Relaxed crystal structures

HgCrTeO6 (P312), relaxed in r2SCAN:
{"group": "P312", "cell": {"a": 5.117, "c": 4.939}, "sites": [["Hg", "1a", 0, 0, 0], ["Cr", "1d", "1/3", "2/3", 0.5], ["Te", "1f", "2/3", "1/3", 0.5], ["O", "6l", 0.3754, -0.0028, 0.7148]]}

HgGeTeO6 (P312), relaxed in r2SCAN:
{"group": "P312", "cell": {"a": 5.08, "c": 4.992}, "sites": [["Hg", "1a", 0, 0, 0], ["Ge", "1d", "1/3", "2/3", 0.5], ["Te", "1f", "2/3", "1/3", 0.5], ["O", "6l", 0.3729, -0.0046, 0.7119]]}

NiRhTeO6 (P42nm), relaxed in r2SCAN:
{"group": "P4_2nm", "cell": {"a": 4.561, "c": 9.188}, "sites": [["Ni", "2a", 0, 0, 0], ["Rh", "2a", 0, 0, 0.334], ["Te", "2a", 0, 0, 0.6677], ["O", "4c", 0.1923, 0.1923, 0.5038], ["O", "4c", 0.1948, 0.1948, 0.8317], ["O", "4c", 0.1991, 0.1991, 0.1671]]}
